Relaxed structures from a DFT study of a free-standing 1.17 nm thick (110) film of Ta (Im-3m); 5 atomic layers, with 6.5 O atoms/nm² adsorbed in an ordered layer on the top face

They can include metastable forms, forms that only their symmetry keeps from distorting, and reference structures, such as a clean host or a free molecule. Many lattices were held, and may come from another functional.

A film (1 O and 10 Ta atoms), relaxed in PBEsol:
11
Lattice="1.9103 2.7016 0 -3.8206 2.7016 0 0 0 24.4" pbc="T T F"
Ta -3.775 2.715 7.736
Ta -0.91 2.716 7.743
Ta -1.867 1.368 9.927
Ta -2.822 4.07 9.932
Ta -0.906 2.719 12.22
Ta -3.769 2.718 12.252
Ta -1.82 1.342 14.527
Ta -2.759 4.032 14.526
Ta -3.615 2.612 16.709
Ta -0.729 2.597 16.903
O -1.092 0.828 17.964

A film (1 O and 10 Ta atoms), relaxed in r2SCAN:
11
Lattice="1.9103 2.7016 0 -3.8206 2.7016 0 0 0 24.4" pbc="T T F"
Ta -3.759 2.661 7.588
Ta -0.883 2.653 7.582
Ta -1.836 1.301 9.823
Ta -2.793 4.004 9.813
Ta -3.737 2.646 12.14
Ta -0.873 2.647 12.176
Ta -1.858 1.317 14.485
Ta -2.804 4.012 14.493
Ta -1.02 2.75 16.698
Ta -0.082 0.061 16.903
O 0.263 1.843 17.969
